Relaxed structures: Fm-3m BaF2(111) on P-3m1 Ge2Sb2Te5(0001)

1 cell of BaF2(111) on 1 of Ge2Sb2Te5(0001), with [1-10] along [11-20]; the film is strained by −2.5% and −2.5% in the plane and +2.3% along its normal. The learned potential PET-MAD placed the film on the substrate, for up to three pairs of terminations. DFT then relaxed up to 6 Å on each side of the interface, with the rest of the substrate held and the rest of the film rigid, and the same atoms of each slab alone.

The interface (6 Ba, 12 F, 4 Ge, 4 Sb and 10 Te atoms), relaxed in r2SCAN+rVV10:
36
Lattice="4.2433 0 0 -2.1216 3.6748 0 0 0 67.2" pbc="T T F"
Te 2.125 1.227 6.53
Sb 0.006 0.004 8.236
Te 0.002 2.452 10.251
Ge 2.122 1.225 11.911
Te 0 0 13.63
Ge 0 2.45 15.348
Te 2.122 1.225 17.008
Sb 0 0 19.037
Te 0 2.45 20.74
Te 2.122 1.225 23.85
Sb 0 0 25.553
Te 0 2.45 27.582
Ge 2.122 1.225 29.241
Te 0 0 30.96
Ge 0 2.45 32.679
Te 2.151 1.215 34.36
Sb 4.226 0.01 36.388
Te 0.028 2.444 38.095
F 2.237 1.255 40.658
Ba 0.116 0.032 41.549
F 0.117 2.482 42.514
F 0.12 0.035 44.21
Ba 0.12 2.486 45.186
F 2.242 1.261 46.137
F 0.121 2.486 47.881
Ba 2.242 1.261 48.827
F 0.12 0.036 49.772
F 2.242 1.261 51.516
Ba 0.12 0.036 52.461
F 0.12 2.486 53.406
F 0.121 0.036 55.15
Ba 0.118 2.485 56.107
F 2.243 1.262 57.067
F 0.12 2.483 58.774
Ba 2.24 1.257 59.739
F 0.121 0.035 60.636

The strained slab of Fm-3m BaF2(111) alone (6 Ba and 12 F atoms), relaxed in r2SCAN+rVV10:
18
Lattice="4.2433 0 0 -2.1216 3.6748 0 0 0 33.6" pbc="T T F"
F 2.252 1.264 6.807
Ba 0.128 0.038 7.704
F 0.13 2.488 8.669
F 0.129 0.04 10.375
Ba 0.128 2.489 11.337
F 2.253 1.265 12.293
F 0.131 2.49 14.037
Ba 2.252 1.264 14.983
F 0.131 0.04 15.928
F 2.253 1.265 17.672
Ba 0.131 0.04 18.617
F 0.131 2.49 19.563
F 0.131 0.04 21.307
Ba 0.129 2.489 22.263
F 2.253 1.266 23.224
F 0.13 2.486 24.931
Ba 2.251 1.261 25.895
F 0.132 0.039 26.793
